Relaxed structures from a DFT study of Pt(MeCp)Me3 adsorbed on hydroxylated wurtzite ZnO(10-10), with 3.0 terminal OH, 3.0 bridging OH and 3.0 H2O per nm²

They can include metastable forms and reference structures, such as a clean host or a free molecule. Learned potentials proposed many of the starting structures, and made any amorphous part.

A slab (C9H48O80PtZn64), relaxed in r2SCAN+rVV10 with the first 88 atoms held:
202
Lattice="12.9027 0 0 0 10.3924 0 0 0 35" pbc="T T F"
H 1.854 4.167 5.003
H 8.318 4.17 5.008
H 1.847 9.373 5
H 8.319 9.37 5.009
H 6.069 4.037 5.57
H 12.515 4.037 5.569
H 6.075 9.238 5.571
H 12.517 9.236 5.568
O 1.286 4.003 5.761
O 5.088 4.026 5.765
O 7.744 4.007 5.762
O 11.533 4.026 5.764
O 1.282 9.206 5.76
O 5.092 9.226 5.764
O 7.747 9.205 5.763
O 11.533 9.224 5.76
H 4.942 3.122 6.176
H 11.389 3.121 6.174
H 4.946 8.321 6.171
H 11.388 8.32 6.169
H 1.544 2.453 6.562
H 7.999 2.456 6.565
H 1.546 7.647 6.561
H 8.002 7.651 6.565
O 4.84 1.925 7.349
O 11.291 1.925 7.347
Zn 1.596 5.087 7.326
Zn 8.048 5.091 7.327
O 4.841 7.121 7.347
O 11.292 7.121 7.347
Zn 1.595 10.286 7.326
Zn 8.048 10.287 7.33
Zn 4.858 0.016 7.388
Zn 11.307 0.016 7.384
O 1.598 1.899 7.387
O 8.049 1.902 7.389
Zn 4.857 5.213 7.388
Zn 11.308 5.212 7.388
O 1.599 7.095 7.386
O 8.051 7.097 7.39
Zn 3.285 2.573 8.286
Zn 6.37 2.577 8.334
Zn 9.738 2.574 8.288
Zn 12.822 2.575 8.333
O 3.223 4.545 8.29
O 9.675 4.546 8.292
Zn 3.287 7.769 8.285
Zn 6.372 7.772 8.333
Zn 9.739 7.77 8.288
Zn 12.823 7.772 8.332
O 3.223 9.742 8.289
O 9.676 9.742 8.292
O 0.008 4.541 8.365
O 6.46 4.542 8.366
O 0.007 9.737 8.365
O 6.46 9.737 8.367
O 3.217 1.942 10.145
O 9.669 1.943 10.146
O 3.217 7.139 10.144
O 9.669 7.139 10.147
O 0 1.941 10.18
O 6.451 1.942 10.181
Zn 0.002 5.164 10.217
Zn 3.221 5.161 10.169
Zn 6.453 5.164 10.218
Zn 9.673 5.161 10.171
O 0 7.138 10.18
O 6.451 7.138 10.181
Zn 0.001 10.359 10.217
Zn 3.221 10.357 10.169
Zn 6.452 10.36 10.218
Zn 9.673 10.357 10.171
Zn 1.617 2.58 11.08
Zn 4.825 2.575 11.082
Zn 8.068 2.58 11.08
Zn 11.278 2.576 11.082
O 1.624 4.546 11.136
O 4.824 4.545 11.131
O 8.075 4.546 11.136
O 11.277 4.545 11.132
Zn 1.617 7.777 11.079
Zn 4.826 7.771 11.081
Zn 8.068 7.777 11.08
Zn 11.279 7.772 11.082
O 1.623 9.742 11.136
O 4.824 9.74 11.131
O 8.075 9.743 11.136
O 11.276 9.74 11.132
O 11.286 7.154 12.949
O 1.605 1.963 12.952
O 4.842 1.957 12.954
O 8.05 1.962 12.951
O 11.292 1.961 12.955
Zn 1.611 5.193 12.988
Zn 4.836 5.187 12.985
Zn 8.057 5.191 12.987
Zn 11.29 5.184 12.982
O 1.612 7.161 12.957
O 4.83 7.159 12.969
O 8.042 7.159 12.951
Zn 1.618 10.385 12.991
Zn 4.838 10.374 12.986
Zn 8.06 10.386 12.988
Zn 11.287 10.383 12.981
Zn -0.001 2.577 13.908
Zn 3.222 2.594 13.873
Zn 6.449 2.575 13.912
Zn 9.668 2.582 13.877
O 0.003 4.553 13.915
O 3.221 4.57 13.924
O 6.45 4.554 13.922
O 9.67 4.554 13.899
Zn 3.214 7.768 13.922
Zn 6.445 7.777 13.921
Zn 9.663 7.782 13.871
Zn 12.898 7.785 13.888
O 3.225 9.74 13.908
O 0.001 9.76 13.913
O 6.456 9.754 13.923
O 9.672 9.754 13.905
O 3.226 1.959 15.712
O 9.663 1.963 15.725
Zn 9.746 5.189 15.742
O 9.654 7.152 15.715
O 12.881 7.157 15.748
O 6.456 1.965 15.79
O 12.894 1.97 15.785
Zn 3.287 5.196 15.777
Zn 6.393 5.181 15.776
Zn 12.83 5.191 15.767
O 3.191 7.162 15.803
O 6.445 7.152 15.796
Zn 3.315 10.384 15.753
Zn 6.398 10.382 15.782
Zn 9.751 10.391 15.752
Zn 12.826 10.389 15.773
Zn 1.628 2.485 16.744
Zn 4.823 2.614 16.7
Zn 11.269 2.631 16.703
O 1.611 4.503 16.679
O 4.836 4.53 16.733
O 8.071 4.515 16.695
O 11.284 4.543 16.726
Zn 4.825 7.822 16.737
Zn 11.264 7.837 16.665
O 1.614 9.733 16.654
O 4.853 9.727 16.721
O 8.076 9.703 16.696
O 11.285 9.74 16.729
Zn 8.076 2.508 16.767
Zn 1.573 7.731 16.773
Zn 8.072 7.694 16.767
H 8.135 5.078 17.514
H 1.665 10.279 17.489
H 8.124 10.257 17.52
H 1.584 4.935 17.562
H 4.839 5.616 17.842
H 11.192 5.711 17.849
H 4.759 0.538 17.932
H 11.196 0.554 17.937
O 1.964 1.385 18.284
O 4.591 1.443 18.322
O 8.383 1.422 18.327
O 11.036 1.461 18.329
O 4.87 6.528 18.309
O 8.429 6.615 18.325
O 11.089 6.621 18.281
O 1.299 6.785 18.425
H 3.595 1.433 18.483
H 10.053 1.463 18.52
H 10.118 6.652 18.523
H 3.138 8.793 18.51
H 0.352 6.667 18.584
H 4.123 6.557 18.933
H 0.492 3.569 19.001
H 1.492 1.616 19.091
H 7.816 1.582 19.086
H 7.836 6.746 19.069
H 3.179 3.876 19.189
H 0.519 9.262 19.339
C 3.221 8.816 19.603
C 1.041 4.113 19.762
C 2.43 4.294 19.853
H 4.254 8.604 19.89
H 2.968 9.824 19.933
H 11.3 4.31 20.316
Pt 2.007 7.378 20.43
C 0.649 8.908 20.365
H 12.618 8.465 20.724
C 0.416 4.83 20.797
C 2.702 5.146 20.949
H 11.474 5.911 21.035
H 0.938 9.741 21.006
C 11.852 4.886 21.06
H 3.669 5.263 21.421
C 1.428 5.47 21.556
H 11.613 4.478 22.047
H 3.161 8.969 22.18
C 2.642 8.012 22.255
H 1.293 5.824 22.568
H 3.317 7.277 22.701
H 1.781 8.138 22.916
